Relaxed surfaces of CeHf3O8 (P1)

Miller indices refer to the conventional cell with roughly a = 5.2 Å, b = 5.2 Å, c = 5.3 Å, alpha = 91.4°, beta = 90.4°, gamma = 91.7°. A slab's termination, or an adsorbate's site, needn't be the most stable one. Unless it was free, the lattice is the bulk crystal's, which may come from another functional.

A (10-1) slab with NH3 added as an adsorbate (4 Ce, 3 H, 12 Hf, 1 N and 32 O atoms), relaxed in r2SCAN with the first 14 atoms held:
52
Lattice="4.9016 7.37 0 -5.4491 7.37 0 0 0 21.6093" pbc="T T F"
O -1.539 7.207 6.626
O 3.636 7.208 6.626
O 0.743 4.302 6.657
O 0.468 11.672 6.657
O -4.01 7.063 6.817
O 1.165 7.063 6.817
O -1.944 3.378 6.999
Hf -2.773 8.76 6.993
Hf 2.402 8.76 6.993
O -2.218 10.748 6.999
Hf -2.835 5.403 7.059
Hf 2.34 5.403 7.059
O 0.863 1.773 7.827
O 0.589 9.143 7.827
Hf -0.206 7.214 8.319
Hf -0.481 14.575 8.311
Ce -0.151 3.583 8.393
Ce -0.426 10.955 8.37
O -1.443 5.523 8.648
O -1.737 12.921 8.697
O -3.944 5.529 8.847
O -1.959 8.606 8.766
O 3.227 8.634 8.779
O 1.23 5.473 8.868
O -4.691 7.761 10.18
O 0.526 7.805 10.191
O 0.961 10.633 10.291
O -1.732 10.752 10.299
O -1.464 3.467 10.374
O 1.217 3.254 10.605
Hf -2.72 5.122 10.555
Hf 2.481 5.097 10.612
O -2.078 7.037 10.816
Hf -2.983 8.896 10.751
Hf 2.293 9.001 10.795
O 3.002 7.056 10.966
O 0.952 5.45 11.917
Hf -0.38 10.77 11.85
O 0.7 12.607 11.923
Hf -0.214 3.633 12.053
Ce -0.338 7.25 12.112
Ce -0.602 14.471 12.181
O -1.165 1.832 12.313
O -1.585 9.149 12.272
O -1.511 5.075 12.381
O 0.966 9.147 12.418
O -1.781 12.234 12.363
O -3.987 8.413 12.553
H 1.991 4 13.736
H 1.515 2.413 13.762
N 1.196 3.383 13.918
H 0.898 3.502 14.877

A (10-1) slab with NH3 added as an adsorbate (4 Ce, 3 H, 12 Hf, 1 N and 32 O atoms), relaxed in r2SCAN with the first 14 atoms held:
52
Lattice="4.9016 7.37 0 -5.4491 7.37 0 0 0 21.6093" pbc="T T F"
O -4.285 9.005 6.626
O 0.89 9.005 6.626
O -1.414 4.941 6.73
O -1.688 12.311 6.729
Ce -0.303 7.201 6.926
O -1.598 9.154 6.892
O 3.577 9.154 6.891
Ce -0.576 14.571 6.925
Hf -0.103 3.44 7.13
Hf -0.377 10.81 7.13
O 0.992 5.33 7.269
O 0.719 12.701 7.269
O -2.18 7.01 8.123
O 2.995 7.01 8.123
Hf -2.918 8.942 8.4
Hf 2.234 8.942 8.366
Hf -2.625 5.076 8.488
Hf 2.55 5.079 8.486
O 1.277 3.258 8.711
O 1.003 10.629 8.697
O -1.357 3.404 8.773
O -1.635 10.78 8.764
O 0.495 7.735 8.875
O -4.671 7.752 8.887
O -3.905 5.511 10.239
O 1.261 5.511 10.249
O -1.887 8.607 10.306
O 3.282 8.587 10.274
O -1.396 5.52 10.378
O -1.672 12.917 10.356
Ce -0.08 3.607 10.748
Hf -0.18 7.207 10.791
Ce -0.388 10.963 10.75
Hf -0.415 14.547 10.776
O 0.917 1.74 11.222
O 0.677 9.117 11.164
Hf -2.794 5.419 11.967
Hf 2.39 5.451 11.955
Hf 2.441 8.758 12.021
Hf -2.776 8.748 12.131
O -2.204 10.798 12.081
O -1.9 3.372 12.155
O -3.979 7.036 12.329
O 1.2 7.075 12.326
O 3.676 7.162 12.443
O 0.803 4.347 12.547
O -1.513 7.152 12.454
O 0.525 11.692 12.503
H 1.275 2.983 13.782
N -3.686 9.518 14.156
H -4.37 8.884 14.555
H -3.07 9.831 14.897

A (10-1) slab (4 Ce, 12 Hf and 32 O atoms), relaxed in r2SCAN with the first 14 atoms held:
48
Lattice="4.9016 7.37 0 -5.4491 7.37 0 0 0 21.6093" pbc="T T F"
O -4.285 9.005 6.626
O 0.89 9.005 6.626
O -1.414 4.941 6.73
O -1.688 12.311 6.729
Ce -0.303 7.201 6.926
O -1.598 9.154 6.892
O 3.577 9.154 6.891
Ce -0.576 14.571 6.925
Hf -0.103 3.44 7.13
Hf -0.377 10.81 7.13
O 0.992 5.33 7.269
O 0.719 12.701 7.269
O -2.18 7.01 8.123
O 2.995 7.01 8.123
Hf -2.938 8.943 8.37
Hf 2.238 8.943 8.37
Hf -2.623 5.078 8.489
Hf 2.553 5.078 8.488
O 1.278 3.261 8.704
O 1.004 10.631 8.704
O -1.358 3.404 8.769
O -1.632 10.774 8.769
O -4.682 7.745 8.881
O 0.494 7.745 8.881
O -3.896 5.522 10.244
O 1.28 5.522 10.244
O -1.903 8.588 10.283
O 3.273 8.588 10.283
O -1.391 5.525 10.374
O -1.665 12.895 10.374
Ce -0.085 3.604 10.754
Hf -0.137 7.174 10.795
Ce -0.359 10.974 10.754
Hf -0.411 14.544 10.795
O 0.932 1.736 11.2
O 0.658 9.106 11.199
Hf -2.779 5.432 11.976
Hf 2.396 5.433 11.975
Hf -2.73 8.754 12.038
Hf 2.445 8.755 12.038
O -1.933 3.381 12.14
O -2.208 10.751 12.139
O -3.953 7.061 12.338
O 1.222 7.061 12.337
O -1.487 7.159 12.436
O 3.688 7.159 12.436
O 0.78 4.36 12.492
O 0.507 11.729 12.492
